Relaxed structures from a DFT study of the fcc Ir(111) / 11 atomic planes of N-terminated rock-salt TiN(111) / fcc Ir(111) junction

They can include metastable forms and reference structures, such as a clean host or a free molecule. Learned potentials proposed many of the starting structures, and made any amorphous part.

The stack (Ir155N78Ti65), relaxed in r2SCAN under constraints:
298
Lattice="10.8468 0 0 -5.4234 9.3936 0 0 0 47" pbc="T T F"
Ir 0 1.566 6.5
Ir 2.712 1.566 6.5
Ir 5.423 1.566 6.5
Ir 8.135 1.566 6.5
Ir -1.356 3.914 6.5
Ir 1.356 3.914 6.5
Ir 4.068 3.914 6.5
Ir 6.779 3.914 6.5
Ir -2.712 6.262 6.5
Ir 0 6.262 6.5
Ir 2.712 6.262 6.5
Ir 5.423 6.262 6.5
Ir -4.068 8.611 6.5
Ir -1.356 8.611 6.5
Ir 1.356 8.611 6.5
Ir 4.068 8.611 6.5
Ir 1.356 0.783 8.723
Ir 4.068 0.783 8.723
Ir 6.779 0.783 8.723
Ir 9.491 0.783 8.723
Ir 0 3.131 8.723
Ir 2.712 3.131 8.723
Ir 5.423 3.131 8.723
Ir 8.135 3.131 8.723
Ir -1.356 5.48 8.723
Ir 1.356 5.48 8.723
Ir 4.068 5.48 8.723
Ir 6.779 5.48 8.723
Ir -2.712 7.828 8.723
Ir 0 7.828 8.723
Ir 2.712 7.828 8.723
Ir 5.423 7.828 8.723
Ir 2.709 0.009 10.922
Ir 5.421 0.003 10.917
Ir -1.351 2.346 10.93
Ir 1.351 2.348 10.93
Ir 4.075 2.353 10.928
Ir 6.788 2.354 10.932
Ir -2.712 4.699 10.933
Ir -0.003 4.688 10.929
Ir 2.715 4.694 10.929
Ir 5.427 4.699 10.924
Ir 1.346 7.039 10.924
Ir 4.062 7.045 10.914
Ir -1.363 7.051 10.926
Ir 6.774 7.051 10.92
Ir 2.707 9.385 10.925
Ir 5.417 9.386 10.928
Ir 4.114 3.925 13.148
Ir 2.682 6.221 13.149
Ir 5.415 6.303 13.134
Ir 4.064 8.561 13.143
Ir 8.17 1.523 13.157
Ir -0.011 1.561 13.171
Ir 2.72 1.604 13.158
Ir 5.461 1.571 13.162
Ir -1.343 3.898 13.167
Ir 1.34 3.891 13.157
Ir 6.828 3.929 13.175
Ir -0.055 6.238 13.157
Ir -2.767 6.303 13.159
Ir -1.374 8.639 13.155
Ir 1.338 8.577 13.152
Ir -4.1 8.653 13.153
Ir 9.588 0.52 15.347
Ir 6.848 0.694 15.327
Ir 4.101 0.866 15.328
Ir 1.379 0.998 15.313
Ir 8.384 2.942 15.323
Ir 5.617 3.148 15.344
Ir 1.147 5.346 15.318
Ir -1.554 5.488 15.344
Ir 4.096 5.544 15.288
Ir 2.593 7.661 15.336
Ir -0.103 7.794 15.331
Ir -2.815 7.952 15.316
Ir 2.838 3.248 15.352
Ir 6.647 5.701 15.357
N 5.405 6.158 17.024
N 1.233 1.803 17.169
N 9.128 2.624 17.169
N 3.305 4.001 17.209
N 0.48 4.793 17.16
N -2.495 5.481 17.178
N 2.546 6.984 17.246
N -3.348 8.282 17.227
N 4.599 9.104 17.153
N 7.04 0.477 17.299
N 4.14 1.091 17.306
N 6.166 3.325 17.26
N -0.367 7.658 17.305
Ti -0.461 1.412 18.105
Ti 1.646 3.502 18.104
Ti -1.204 4.298 18.082
Ti 5.798 7.885 18.138
Ti 2.919 8.662 18.132
Ti 2.452 0.59 18.154
Ti 7.471 2.171 18.168
Ti 4.538 2.798 18.192
Ti 6.671 5.004 18.17
Ti 3.776 5.702 18.167
Ti 0.901 6.448 18.18
Ti -2.05 7.152 18.18
Ti -0.008 9.333 18.228
N 0.818 0.163 19.478
N 8.756 0.913 19.497
N 5.82 1.629 19.543
N 2.891 2.337 19.512
N -0.013 3.069 19.463
N 7.91 3.798 19.491
N 4.988 4.519 19.5
N 2.09 5.239 19.49
N -0.835 5.947 19.499
N -3.774 6.665 19.484
N 4.176 7.406 19.475
N 1.259 8.132 19.535
N -1.687 8.834 19.531
Ti 7.092 0.426 20.714
Ti 4.144 1.133 20.719
Ti 1.233 1.851 20.679
Ti 9.16 2.596 20.684
Ti 6.22 3.316 20.707
Ti 3.309 4.043 20.699
Ti 0.406 4.749 20.681
Ti -2.521 5.463 20.688
Ti 5.416 6.196 20.698
Ti 2.515 6.938 20.699
Ti -0.424 7.629 20.721
Ti -3.352 8.337 20.694
Ti 4.59 9.085 20.679
N 2.483 0.654 21.907
N -0.431 1.386 21.897
N 7.499 2.109 21.907
N 4.571 2.825 21.913
N 1.654 3.545 21.901
N -1.257 4.272 21.903
N 6.666 4.993 21.91
N 3.744 5.715 21.908
N 0.827 6.433 21.91
N -2.096 7.154 21.912
N 5.829 7.882 21.907
N 2.912 8.61 21.91
N -0.013 9.327 21.915
Ti 0.826 0.177 23.123
Ti 8.762 0.895 23.12
Ti 5.833 1.617 23.133
Ti 2.906 2.353 23.127
Ti -0.005 3.073 23.127
Ti 7.923 3.781 23.127
Ti 4.995 4.513 23.127
Ti 2.069 5.242 23.131
Ti -0.852 5.95 23.136
Ti -3.761 6.673 23.132
Ti 4.157 7.404 23.122
Ti 1.232 8.125 23.138
Ti -1.687 8.844 23.137
N 7.079 0.412 24.345
N 4.161 1.138 24.345
N 1.236 1.868 24.343
N 9.163 2.59 24.347
N 6.246 3.311 24.345
N 3.322 4.03 24.345
N 5.418 6.197 24.346
N -3.344 8.365 24.35
N 4.58 9.086 24.343
N 0.4 4.752 24.354
N -2.512 5.477 24.357
N 2.491 6.913 24.35
N -0.427 7.634 24.356
Ti 2.485 0.679 25.547
Ti -0.436 1.394 25.536
Ti 7.478 2.085 25.549
Ti 4.576 2.823 25.548
Ti 5.84 7.884 25.538
Ti 2.9 8.598 25.538
Ti 1.653 3.559 25.566
Ti -1.272 4.276 25.576
Ti 6.681 4.986 25.568
Ti 3.765 5.704 25.55
Ti 0.826 6.426 25.575
Ti -2.087 7.17 25.578
Ti -0.024 9.318 25.569
N 0.828 0.189 26.729
N 8.734 0.896 26.729
N 4.169 7.388 26.727
N 5.827 1.615 26.758
N 2.905 2.348 26.758
N -0.02 3.076 26.762
N 7.906 3.787 26.764
N 5.001 4.51 26.757
N 2.08 5.225 26.764
N -0.846 5.955 26.799
N -3.754 6.68 26.761
N 1.234 8.111 26.762
N -1.677 8.855 26.765
Ti 4.577 9.088 28.037
Ti 7.085 0.391 28.105
Ti 4.191 1.139 28.075
Ti 1.215 1.869 28.103
Ti 9.092 2.588 28.086
Ti 6.23 3.335 28.077
Ti 3.31 4.003 28.08
Ti 5.431 6.216 28.104
Ti 2.525 6.855 28.087
Ti -3.308 8.427 28.089
Ti 0.349 4.712 28.187
Ti -2.52 5.543 28.187
Ti -0.366 7.612 28.185
N 2.5 0.71 29.039
N -0.48 1.372 28.955
N 7.447 2.084 29.038
N 3.784 5.682 29.038
N 5.847 7.932 28.955
N 2.942 8.565 28.955
N 4.577 2.824 29.065
N 1.651 3.543 29.06
N -1.337 4.248 29.092
N 6.663 4.999 29.06
N 0.878 6.386 29.093
N -2.08 7.234 29.093
N -0.006 9.325 29.06
Ir 2.029 1.127 30.935
Ir -0.718 1.287 30.93
Ir 7.322 1.468 30.935
Ir 0.845 3.571 30.907
Ir -1.958 3.734 30.936
Ir 7.089 5.684 30.907
Ir 4.38 5.881 30.934
Ir 1.635 6.106 30.936
Ir -2.215 8.032 30.935
Ir 5.893 8.18 30.931
Ir 3.133 8.404 30.93
Ir 0.373 8.615 30.907
Ir 4.574 2.829 31.004
Ir 3.241 2.045 33.113
Ir 0.571 2.056 33.093
Ir 5.921 2.062 33.113
Ir 8.683 2.069 33.092
Ir -0.795 4.412 33.099
Ir 1.873 4.44 33.108
Ir 4.567 4.374 33.114
Ir 7.327 4.361 33.107
Ir -2.209 6.685 33.099
Ir 5.913 6.681 33.092
Ir 0.465 6.776 33.101
Ir 3.178 6.761 33.091
Ir -3.555 9.042 33.091
Ir -0.893 9.071 33.107
Ir 1.823 9.137 33.091
Ir 4.577 9.088 33.092
Ir 0.508 0.471 35.329
Ir 3.219 0.469 35.325
Ir 5.929 0.485 35.325
Ir 8.649 0.48 35.328
Ir -0.833 2.825 35.326
Ir 1.873 2.824 35.326
Ir 4.576 2.826 35.348
Ir 7.296 2.829 35.323
Ir -2.199 5.169 35.331
Ir 0.51 5.183 35.331
Ir 3.213 5.18 35.324
Ir 5.927 5.168 35.326
Ir -3.566 7.512 35.326
Ir -0.854 7.521 35.331
Ir 1.858 7.535 35.326
Ir 4.571 7.526 35.329
Ir 1.865 1.26 37.531
Ir 4.577 1.26 37.531
Ir 7.289 1.26 37.531
Ir 10 1.26 37.531
Ir 0.509 3.609 37.531
Ir 3.221 3.609 37.531
Ir 5.933 3.609 37.531
Ir 8.645 3.609 37.531
Ir -0.846 5.957 37.531
Ir 1.865 5.957 37.531
Ir 4.577 5.957 37.531
Ir 7.289 5.957 37.531
Ir -2.202 8.306 37.531
Ir 0.51 8.306 37.531
Ir 3.221 8.306 37.531
Ir 5.933 8.306 37.531
Ir 0.51 2.043 39.754
Ir 3.221 2.043 39.754
Ir 5.933 2.043 39.754
Ir 8.645 2.043 39.754
Ir -0.846 4.392 39.754
Ir 1.865 4.392 39.754
Ir 4.577 4.392 39.754
Ir 7.289 4.392 39.754
Ir -2.202 6.74 39.754
Ir 0.509 6.74 39.754
Ir 3.221 6.74 39.754
Ir 5.933 6.74 39.754
Ir -3.558 9.089 39.754
Ir -0.846 9.089 39.754
Ir 1.865 9.089 39.754
Ir 4.577 9.089 39.754

The stack (Ir157N78Ti65), relaxed in r2SCAN under constraints:
300
Lattice="10.8468 0 0 -5.4234 9.3936 0 0 0 47" pbc="T T F"
Ir 0 1.566 6.5
Ir 2.712 1.566 6.5
Ir 5.423 1.566 6.5
Ir 8.135 1.566 6.5
Ir -1.356 3.914 6.5
Ir 1.356 3.914 6.5
Ir 4.068 3.914 6.5
Ir 6.779 3.914 6.5
Ir -2.712 6.262 6.5
Ir 0 6.262 6.5
Ir 2.712 6.262 6.5
Ir 5.423 6.262 6.5
Ir -4.068 8.611 6.5
Ir -1.356 8.611 6.5
Ir 1.356 8.611 6.5
Ir 4.068 8.611 6.5
Ir 1.356 0.783 8.723
Ir 4.068 0.783 8.723
Ir 6.779 0.783 8.723
Ir 9.491 0.783 8.723
Ir 0 3.131 8.723
Ir 2.712 3.131 8.723
Ir 5.423 3.131 8.723
Ir 8.135 3.131 8.723
Ir -1.356 5.48 8.723
Ir 1.356 5.48 8.723
Ir 4.068 5.48 8.723
Ir 6.779 5.48 8.723
Ir -2.712 7.828 8.723
Ir 0 7.828 8.723
Ir 2.712 7.828 8.723
Ir 5.423 7.828 8.723
Ir 2.711 0.005 10.929
Ir 8.142 0 10.929
Ir 6.771 2.345 10.923
Ir 9.487 2.344 10.92
Ir 1.351 2.353 10.923
Ir 4.057 2.354 10.928
Ir -0.005 4.697 10.933
Ir 2.7 4.703 10.933
Ir 5.42 4.696 10.918
Ir 8.132 4.69 10.925
Ir -4.058 7.041 10.925
Ir -1.348 7.049 10.93
Ir 4.075 7.047 10.926
Ir 1.353 7.053 10.931
Ir -5.422 9.391 10.915
Ir 0 9.392 10.93
Ir -0.032 1.539 13.132
Ir 2.677 1.605 13.148
Ir -4.018 8.609 13.148
Ir 4.109 8.635 13.144
Ir 8.114 1.522 13.154
Ir 5.383 1.559 13.158
Ir -1.365 3.848 13.16
Ir 4.04 3.947 13.162
Ir 6.761 3.888 13.157
Ir 1.315 3.954 13.175
Ir -2.665 6.229 13.158
Ir 0.005 6.286 13.169
Ir 2.725 6.317 13.157
Ir 5.459 6.267 13.153
Ir -1.33 8.614 13.158
Ir 1.363 8.609 13.171
Ir 6.578 0.703 15.313
Ir 1.287 0.779 15.283
Ir 8.077 2.986 15.318
Ir 5.332 3.126 15.328
Ir 2.595 3.3 15.345
Ir -1.264 5.302 15.347
Ir 6.858 5.414 15.333
Ir 4.106 5.592 15.327
Ir 1.392 5.798 15.326
Ir -2.493 7.717 15.319
Ir 5.625 7.814 15.337
Ir 2.888 8.053 15.35
Ir 3.9 0.841 15.354
Ir -0.13 2.901 15.352
N 0.088 1.618 17.029
N 5.949 0.182 17.171
N 3.004 0.873 17.207
N 8.049 2.369 17.231
N -0.799 4.512 17.19
N 1.293 6.61 17.168
N -1.687 7.428 17.165
N -4.619 8.123 17.247
N 3.367 8.84 17.154
N 5.112 3.054 17.306
N 2.163 3.692 17.26
N 7.1 5.261 17.309
N 4.193 5.872 17.3
Ti 9.246 1.091 18.138
Ti -0.415 6.219 18.083
Ti 4.59 7.602 18.135
Ti 1.711 8.303 18.106
Ti -1.154 9.085 18.108
Ti 1.298 0.432 18.17
Ti 6.39 1.844 18.159
Ti 3.433 2.544 18.19
Ti 0.456 3.287 18.171
Ti 8.383 4.058 18.181
Ti 5.47 4.733 18.231
Ti 2.51 5.397 18.172
Ti -3.331 6.964 18.182
N 7.575 0.642 19.482
N 4.656 1.351 19.513
N 1.721 2.078 19.501
N -1.183 2.81 19.488
N 6.74 3.53 19.535
N 3.805 4.239 19.543
N 0.883 4.969 19.494
N -2.032 5.714 19.503
N 5.876 6.433 19.536
N 2.958 7.14 19.501
N 0.052 7.864 19.465
N -2.879 8.6 19.493
N 5.048 9.324 19.479
Ti 5.902 0.158 20.683
Ti 2.966 0.861 20.702
Ti 0.054 1.611 20.7
Ti 8.006 2.338 20.695
Ti 5.065 3.033 20.724
Ti 2.145 3.749 20.712
Ti -0.764 4.501 20.689
Ti 7.153 5.222 20.723
Ti 4.213 5.941 20.719
Ti 1.296 6.657 20.687
Ti -1.617 7.389 20.682
Ti -4.562 8.115 20.701
Ti 3.387 8.841 20.681
N 1.301 0.4 21.912
N 9.231 1.119 21.91
N 6.32 1.841 21.911
N 3.393 2.563 21.92
N 0.469 3.287 21.913
N 8.4 4.013 21.913
N 5.475 4.735 21.921
N 2.551 5.454 21.914
N -0.365 6.181 21.903
N -3.288 6.908 21.909
N 4.632 7.626 21.914
N 1.722 8.344 21.901
N -1.192 9.072 21.903
Ti 7.552 0.641 23.129
Ti 4.64 1.362 23.134
Ti 1.73 2.083 23.134
Ti -1.199 2.811 23.13
Ti 6.724 3.533 23.142
Ti 3.81 4.256 23.148
Ti 0.892 4.971 23.13
Ti -2.026 5.699 23.12
Ti 5.887 6.423 23.138
Ti 2.968 7.146 23.131
Ti 0.049 7.861 23.117
Ti -2.864 8.584 23.122
Ti 5.059 9.308 23.127
N 5.892 0.163 24.345
N 0.051 1.606 24.35
N 7.98 2.323 24.348
N -0.774 4.492 24.347
N 1.312 6.665 24.349
N -1.615 7.383 24.342
N -4.541 8.103 24.347
N 3.392 8.83 24.348
N 2.964 0.884 24.353
N 5.053 3.045 24.363
N 2.139 3.775 24.362
N 7.146 5.207 24.351
N 4.226 5.936 24.362
Ti -0.352 6.179 25.536
Ti -3.292 6.891 25.536
Ti -1.2 9.083 25.533
Ti 1.28 0.379 25.557
Ti 9.227 1.119 25.558
Ti 6.317 1.863 25.574
Ti 3.383 2.57 25.584
Ti 0.48 3.277 25.577
Ti 8.424 3.999 25.557
Ti 5.476 4.723 25.585
Ti 2.562 5.463 25.584
Ti 4.625 7.618 25.575
Ti 1.719 8.375 25.555
N -2.021 5.69 26.723
N 0.053 7.878 26.723
N -2.879 8.581 26.722
N 7.565 0.644 26.772
N 4.63 1.371 26.758
N 1.708 2.08 26.773
N -1.197 2.8 26.773
N 6.737 3.52 26.773
N 3.807 4.253 26.807
N 0.901 4.979 26.76
N 5.893 6.405 26.76
N 2.976 7.155 26.774
N 5.052 9.311 26.771
Ti -1.614 7.385 28.038
Ti 5.846 0.169 28.083
Ti 2.889 0.884 28.09
Ti 0.031 1.624 28.072
Ti 7.975 2.295 28.076
Ti -0.75 4.53 28.088
Ti 7.184 5.141 28.088
Ti 1.35 6.735 28.093
Ti -4.519 8.058 28.089
Ti 3.421 8.839 28.075
Ti 4.996 3.015 28.188
Ti 2.139 3.843 28.185
Ti 4.285 5.901 28.185
N 1.252 0.342 29.021
N 8.472 3.993 29.024
N -0.34 6.243 28.964
N -3.238 6.848 28.963
N 1.7 8.423 29.021
N -1.265 9.06 28.962
N 6.271 1.832 29.074
N 3.302 2.535 29.096
N 0.477 3.323 29.085
N 5.548 4.676 29.098
N 2.572 5.548 29.099
N 4.674 7.597 29.075
N 9.229 1.12 29.227
Ir 5.323 1.872 30.93
Ir 2.621 1.994 30.942
Ir 1.003 4.151 30.93
Ir -1.732 4.256 30.927
Ir 6.372 4.354 30.939
Ir 2.456 6.425 30.941
Ir -0.276 6.534 30.945
Ir -3.015 6.663 30.944
Ir 5.128 6.755 30.929
Ir 1.169 8.847 30.928
Ir -1.533 8.971 30.944
Ir -4.258 9.063 30.928
Ir -0.249 1.891 30.974
Ir 7.911 1.913 30.977
Ir 3.8 8.975 30.974
Ir 5.196 0.333 33.132
Ir 2.504 0.357 33.122
Ir 1.132 2.672 33.113
Ir 3.858 2.711 33.115
Ir 6.536 2.725 33.111
Ir -0.272 5.027 33.133
Ir 2.459 4.999 33.116
Ir 5.137 5.066 33.115
Ir 7.851 5.071 33.122
Ir 1.095 7.344 33.122
Ir -1.607 7.389 33.119
Ir 3.786 7.38 33.111
Ir 6.526 7.415 33.132
Ir 7.88 0.331 33.152
Ir 10.61 0.349 33.151
Ir 9.232 2.703 33.153
Ir 1.114 1.133 35.349
Ir 7.877 3.479 35.349
Ir 2.464 8.164 35.35
Ir 3.824 1.127 35.359
Ir 6.531 1.123 35.353
Ir 9.241 1.127 35.357
Ir -0.253 3.475 35.353
Ir 2.469 3.478 35.354
Ir 5.168 3.482 35.354
Ir -1.607 5.826 35.36
Ir 1.105 5.82 35.36
Ir 3.816 5.818 35.355
Ir 6.527 5.829 35.359
Ir -2.959 8.173 35.36
Ir -0.251 8.169 35.361
Ir 5.176 8.175 35.353
Ir -0.249 1.91 37.56
Ir 2.463 1.91 37.56
Ir 5.175 1.91 37.56
Ir 7.886 1.91 37.56
Ir -1.605 4.258 37.56
Ir 1.107 4.258 37.56
Ir 3.819 4.258 37.56
Ir 6.53 4.258 37.56
Ir -2.961 6.606 37.56
Ir -0.249 6.606 37.56
Ir 2.463 6.606 37.56
Ir 5.175 6.606 37.56
Ir -4.316 8.955 37.56
Ir -1.605 8.955 37.56
Ir 1.107 8.955 37.56
Ir 3.819 8.955 37.56
Ir 2.463 0.344 39.783
Ir 5.175 0.344 39.783
Ir 7.886 0.344 39.783
Ir 10.598 0.344 39.783
Ir 1.107 2.692 39.783
Ir 3.819 2.692 39.783
Ir 6.53 2.692 39.783
Ir 9.242 2.692 39.783
Ir -0.249 5.041 39.783
Ir 2.463 5.041 39.783
Ir 5.175 5.041 39.783
Ir 7.886 5.041 39.783
Ir -1.605 7.389 39.783
Ir 1.107 7.389 39.783
Ir 3.819 7.389 39.783
Ir 6.53 7.389 39.783

The stack (Ir154N78Ti65), relaxed in r2SCAN under constraints:
297
Lattice="10.8468 0 0 -5.4234 9.3936 0 0 0 47" pbc="T T F"
Ir 0 1.566 6.5
Ir 2.712 1.566 6.5
Ir 5.423 1.566 6.5
Ir 8.135 1.566 6.5
Ir -1.356 3.914 6.5
Ir 1.356 3.914 6.5
Ir 4.068 3.914 6.5
Ir 6.779 3.914 6.5
Ir -2.712 6.262 6.5
Ir 0 6.262 6.5
Ir 2.712 6.262 6.5
Ir 5.423 6.262 6.5
Ir -4.068 8.611 6.5
Ir -1.356 8.611 6.5
Ir 1.356 8.611 6.5
Ir 4.068 8.611 6.5
Ir 1.356 0.783 8.723
Ir 4.068 0.783 8.723
Ir 6.779 0.783 8.723
Ir 9.491 0.783 8.723
Ir 0 3.131 8.723
Ir 2.712 3.131 8.723
Ir 5.423 3.131 8.723
Ir 8.135 3.131 8.723
Ir -1.356 5.48 8.723
Ir 1.356 5.48 8.723
Ir 4.068 5.48 8.723
Ir 6.779 5.48 8.723
Ir -2.712 7.828 8.723
Ir 0 7.828 8.723
Ir 2.712 7.828 8.723
Ir 5.423 7.828 8.723
Ir -0.003 0.005 10.919
Ir 1.35 2.348 10.936
Ir 4.06 2.339 10.931
Ir 6.778 2.348 10.918
Ir -1.358 2.353 10.918
Ir -2.718 4.707 10.931
Ir -0.004 4.704 10.93
Ir 2.705 4.692 10.931
Ir 5.417 4.694 10.919
Ir -1.354 7.049 10.936
Ir 1.362 7.044 10.931
Ir 4.069 7.04 10.935
Ir 6.774 7.041 10.92
Ir -2.708 9.392 10.919
Ir 0.004 9.391 10.919
Ir 2.723 9.392 10.93
Ir 5.456 1.53 13.146
Ir -0.024 1.604 13.132
Ir 8.151 1.612 13.147
Ir 6.732 3.906 13.146
Ir 5.403 6.225 13.132
Ir -1.313 8.613 13.132
Ir 2.732 1.517 13.158
Ir 4.06 3.838 13.171
Ir 1.322 3.901 13.169
Ir -1.42 3.959 13.17
Ir 2.74 6.242 13.169
Ir -2.765 6.27 13.157
Ir 0.005 6.298 13.17
Ir -4.068 8.612 13.168
Ir 1.425 8.642 13.17
Ir 4.099 8.656 13.157
Ir 0.186 0.262 15.288
Ir 2.589 3.043 15.317
Ir -0.189 3.134 15.312
Ir 4.158 5.317 15.313
Ir 1.356 5.48 15.322
Ir -1.373 5.628 15.316
Ir 6.459 7.079 15.29
Ir 2.849 7.77 15.317
Ir 0.097 7.989 15.312
Ir -2.58 9.103 15.29
Ir 7.114 0.819 15.352
Ir 5.286 2.821 15.351
Ir 7.934 3.405 15.352
N 0.094 0.408 17.242
N 7.963 1.111 17.167
N 5.113 1.941 17.166
N 2.227 2.627 17.231
N -0.702 3.258 17.246
N 7.256 3.994 17.166
N 4.305 4.81 17.246
N -1.552 6.15 17.231
N 6.377 6.923 17.242
N 3.388 7.661 17.231
N 0.459 8.369 17.247
N -2.407 9.107 17.242
N 1.355 5.479 17.314
Ti 3.474 1.424 18.122
Ti 0.56 2.094 18.146
Ti -3.216 5.671 18.123
Ti 4.684 6.484 18.147
Ti -1.179 7.86 18.147
Ti 3.807 9.342 18.123
Ti 6.31 0.689 18.169
Ti 8.45 2.773 18.168
Ti 5.574 3.584 18.17
Ti 2.643 4.303 18.199
Ti -0.307 4.951 18.198
Ti 1.73 7.183 18.199
Ti -4.069 8.611 18.172
N 4.682 0.196 19.509
N 1.772 0.908 19.514
N 9.689 1.609 19.51
N 6.777 2.348 19.509
N 3.87 3.078 19.513
N 0.942 3.785 19.529
N -1.983 4.501 19.513
N 5.961 5.24 19.509
N 3.028 5.969 19.53
N 0.092 6.683 19.529
N -2.813 7.403 19.513
N 5.105 8.127 19.513
N 2.175 8.858 19.513
Ti 0.09 0.419 20.706
Ti 8.014 1.132 20.709
Ti 5.103 1.881 20.711
Ti 2.187 2.592 20.712
Ti -0.732 3.298 20.718
Ti 7.208 4.026 20.711
Ti 4.287 4.764 20.719
Ti 1.353 5.48 20.727
Ti -1.566 6.203 20.711
Ti 6.37 6.912 20.706
Ti 3.441 7.645 20.712
Ti 0.507 8.375 20.717
Ti -2.396 9.104 20.707
N 6.357 0.667 21.925
N 3.441 1.385 21.922
N 0.521 2.101 21.921
N 8.445 2.825 21.924
N 5.528 3.553 21.928
N 2.612 4.272 21.924
N -0.317 4.992 21.923
N -3.238 5.716 21.921
N 4.694 6.444 21.923
N 1.771 7.169 21.923
N -1.154 7.89 21.92
N -4.07 8.61 21.915
N 3.857 9.335 21.92
Ti 4.699 0.182 23.143
Ti 1.773 0.903 23.139
Ti 9.695 1.629 23.143
Ti 0.938 3.788 23.141
Ti -1.988 4.522 23.144
Ti 5.937 5.235 23.148
Ti 3.021 5.954 23.143
Ti 0.102 6.685 23.135
Ti -2.819 7.406 23.137
Ti 5.108 8.124 23.138
Ti 2.193 8.853 23.143
Ti 6.779 2.355 23.156
Ti 3.858 3.062 23.154
N 0.101 0.42 24.356
N 8.023 1.148 24.369
N 5.107 1.873 24.377
N 2.195 2.587 24.366
N -0.733 3.303 24.363
N 7.191 4.027 24.375
N 4.281 4.755 24.373
N 1.359 5.477 24.358
N -1.569 6.195 24.359
N 6.361 6.92 24.361
N 3.442 7.651 24.359
N 0.516 8.377 24.361
N -2.403 9.096 24.359
Ti -0.303 4.983 25.547
Ti 1.767 7.179 25.548
Ti 6.348 0.678 25.58
Ti 3.444 1.373 25.595
Ti 0.544 2.097 25.568
Ti 8.453 2.827 25.598
Ti 5.53 3.553 25.614
Ti 2.621 4.269 25.571
Ti -3.249 5.7 25.572
Ti 4.683 6.458 25.576
Ti -1.171 7.875 25.551
Ti -4.08 8.604 25.564
Ti 3.854 9.353 25.573
N 0.104 6.681 26.723
N 4.677 0.181 26.768
N 1.775 0.891 26.788
N 9.705 1.628 26.784
N 6.776 2.362 26.821
N 3.867 3.062 26.807
N 0.95 3.78 26.756
N -1.979 4.497 26.76
N 5.936 5.236 26.795
N 3.028 5.969 26.754
N -2.825 7.398 26.752
N 5.101 8.134 26.775
N 2.185 8.871 26.764
Ti 0.099 0.401 28.079
Ti 2.195 2.599 28.141
Ti -0.693 3.261 28.101
Ti 1.385 5.497 28.07
Ti -1.533 6.159 28.062
Ti 6.399 6.924 28.096
Ti 3.435 7.683 28.099
Ti 0.471 8.393 28.066
Ti -2.433 9.087 28.107
Ti 7.991 1.131 28.159
Ti 5.058 1.927 28.238
Ti 7.226 3.984 28.237
Ti 4.31 4.802 28.167
N 2.626 4.313 29.025
N -0.265 4.98 28.964
N -3.175 5.698 29.007
N 1.737 7.193 28.959
N -1.165 7.843 28.974
N 6.294 0.661 29.071
N 3.41 1.344 29.125
N 0.558 2.072 29.101
N 8.505 2.8 29.109
N 4.688 6.509 29.058
N -4.109 8.585 29.102
N 3.854 9.366 29.088
N 5.513 3.593 29.207
Ir 8.503 0.197 30.925
Ir 5.739 0.295 30.942
Ir 2.974 0.544 30.927
Ir 1.217 2.519 30.938
Ir -1.512 2.734 30.94
Ir 5.437 4.664 30.941
Ir 2.708 4.853 30.941
Ir -0.031 5.006 30.939
Ir -2.768 5.21 30.905
Ir 4.25 7.134 30.922
Ir 1.518 7.296 30.938
Ir -1.247 7.482 30.935
Ir -4.003 7.727 30.914
Ir 1.44 1.079 33.098
Ir 4.219 1.117 33.098
Ir 6.898 1.101 33.089
Ir 9.584 1.114 33.096
Ir 0.04 3.432 33.095
Ir 2.774 3.386 33.094
Ir 5.509 3.406 33.122
Ir 8.17 3.468 33.1
Ir 4.129 5.706 33.093
Ir -1.313 5.819 33.096
Ir 1.417 5.756 33.103
Ir 6.806 5.806 33.074
Ir 0.111 8.13 33.111
Ir 2.831 8.116 33.106
Ir -2.632 8.179 33.102
Ir 5.494 8.157 33.097
Ir 0.074 1.871 35.325
Ir 2.798 1.868 35.319
Ir 5.511 1.873 35.332
Ir 8.211 1.874 35.322
Ir -1.29 4.224 35.326
Ir 1.429 4.212 35.329
Ir 4.141 4.211 35.336
Ir 6.85 4.219 35.328
Ir -2.638 6.575 35.325
Ir 0.075 6.56 35.341
Ir 2.788 6.553 35.333
Ir 5.499 6.564 35.318
Ir -3.989 8.92 35.325
Ir -1.261 8.919 35.331
Ir 1.444 8.908 35.328
Ir 4.149 8.915 35.325
Ir 0.08 0.304 37.53
Ir 2.791 0.304 37.53
Ir 5.503 0.304 37.53
Ir 8.215 0.304 37.53
Ir -1.276 2.652 37.53
Ir 1.436 2.652 37.53
Ir 4.147 2.652 37.53
Ir 6.859 2.652 37.53
Ir -2.632 5.001 37.53
Ir 0.08 5.001 37.53
Ir 2.791 5.001 37.53
Ir 5.503 5.001 37.53
Ir -3.988 7.349 37.53
Ir -1.276 7.349 37.53
Ir 1.436 7.349 37.53
Ir 4.147 7.349 37.53
Ir 1.436 1.087 39.752
Ir 4.147 1.087 39.752
Ir 6.859 1.087 39.752
Ir 9.571 1.087 39.752
Ir 0.08 3.435 39.752
Ir 2.791 3.435 39.752
Ir 5.503 3.435 39.752
Ir 8.215 3.435 39.752
Ir -1.276 5.783 39.752
Ir 1.436 5.783 39.752
Ir 4.147 5.783 39.752
Ir 6.859 5.783 39.752
Ir -2.632 8.132 39.752
Ir 0.08 8.132 39.752
Ir 2.791 8.132 39.752
Ir 5.503 8.132 39.752
